Relaxed surfaces of GaAlN2 (P3m1)

Miller indices refer to the conventional cell with roughly a = 3.1 Å, c = 5.1 Å. A slab's termination, or an adsorbate's site, needn't be the most stable one. Unless it was free, the lattice is the bulk crystal's, which may come from another functional.

A (10-10) slab (6 Al, 6 Ga and 12 N atoms), relaxed in r2SCAN with the first 8 atoms held:
24
Lattice="3.1435 0 0 0 5.0931 0 0 0 28.4591" pbc="T T F"
N 0 1.961 12.415
Ga 0 5.092 12.415
Al 1.572 2.536 13.322
N 1.572 4.429 13.322
N 1.572 1.961 15.137
Ga 1.572 5.092 15.137
Al 0 2.536 16.044
N 0 4.429 16.044
N 0 1.928 7.074
Ga 0 0.13 7.203
Al 1.572 2.505 7.818
N 1.572 4.393 7.84
Ga 1.572 0.016 9.719
N 1.572 1.96 9.711
Al 0 2.524 10.59
N 0 4.423 10.589
N 0 1.953 17.858
Ga 0 5.074 17.882
Al 1.572 2.545 18.718
N 1.572 4.429 18.785
N 1.572 1.938 20.576
Ga 1.572 5.06 20.706
Al 0 2.68 21.2
N 0 4.42 21.509

A (11-20) slab (7 Al, 7 Ga and 14 N atoms), relaxed in r2SCAN:
28
Lattice="5.0931 0 0 0 5.4447 0 0 0 23.3704" pbc="T T F"
N 4.396 3.606 6.919
N 1.908 5.427 7.039
Ga 0.089 5.265 7.14
Al 2.64 3.796 7.192
Al 2.518 0.925 8.512
N 4.41 0.909 8.515
N 1.944 2.724 8.547
Ga 5.077 2.711 8.471
N 1.956 0.016 10.12
Ga 5.087 0.001 10.118
Al 2.528 3.643 10.13
N 4.426 3.625 10.097
Al 2.527 0.918 11.685
N 4.421 0.914 11.685
N 1.951 2.73 11.685
Ga 5.081 2.732 11.685
N 1.956 0.016 13.25
Al 2.528 3.643 13.24
Ga 5.087 0.001 13.252
N 4.426 3.625 13.273
N 1.944 2.724 14.824
Al 2.518 0.925 14.859
N 4.41 0.909 14.855
Ga 5.077 2.711 14.9
Al 2.64 3.796 16.179
Ga 0.089 5.265 16.23
N 1.908 5.427 16.331
N 4.396 3.606 16.451

A (01-13) slab (16 Al, 16 Ga and 32 N atoms), relaxed in r2SCAN with the first 28 atoms held:
64
Lattice="6.287 0 0 -1.5717 9.6249 0 0 0 24.4213" pbc="T T F"
N 1.572 3.348 10.025
N 4.715 3.348 10.025
Al 0 4.422 10.017
Al 3.143 4.422 10.017
Ga 0 0 10.249
Ga 3.143 0 10.249
N 1.572 0.419 11.292
N 4.715 0.419 11.292
N 0 5.657 11.465
N 3.143 5.657 11.465
Al 1.572 6.732 11.458
Al 4.715 6.732 11.458
Ga 1.572 2.31 11.689
Ga 4.715 2.31 11.689
N 0 2.729 12.732
N 3.143 2.729 12.732
N 1.572 7.967 12.906
N 4.715 7.967 12.906
Al 0 9.042 12.898
Al 3.143 9.042 12.898
Ga 0 4.62 13.13
Ga 3.143 4.62 13.13
N 1.572 5.039 14.173
N 4.715 5.039 14.173
N 1.572 0.653 14.346
N 4.715 0.653 14.346
Al 0 1.727 14.339
Al 3.143 1.727 14.339
N 2.372 3.092 7.032
N 3.917 3.09 7.03
N -0.009 8.46 7.185
N 3.151 8.486 7.19
Al 1.567 9.264 7.38
Al 4.719 9.307 7.359
Ga 1.667 4.735 7.545
Ga 4.622 4.732 7.542
N -0.001 5.326 8.257
N 3.147 5.52 8.422
N 0.003 1.189 8.471
Al 1.664 2.112 8.53
Al 4.624 2.108 8.526
N 3.141 0.994 8.642
Ga 0 7.302 8.712
Ga 3.142 7.381 8.763
N 1.55 7.709 9.819
N 4.735 7.731 9.812
Ga 4.709 6.95 14.585
Ga 1.578 6.952 14.591
N -0.003 7.382 15.619
N 3.147 7.402 15.62
N -0.004 2.986 15.788
N 3.148 2.984 15.787
Al 4.714 4.027 15.822
Al 1.573 4.057 15.815
Ga -0.001 9.243 16.117
Ga 3.144 9.308 16.105
Al -0.004 6.127 16.99
Al 3.147 6.143 16.984
N 3.163 0.085 17.063
N 6.267 0.087 17.064
N 1.574 5.326 17.165
N 4.712 5.3 17.178
Ga 0.375 1.853 17.352
Ga 2.769 1.852 17.351
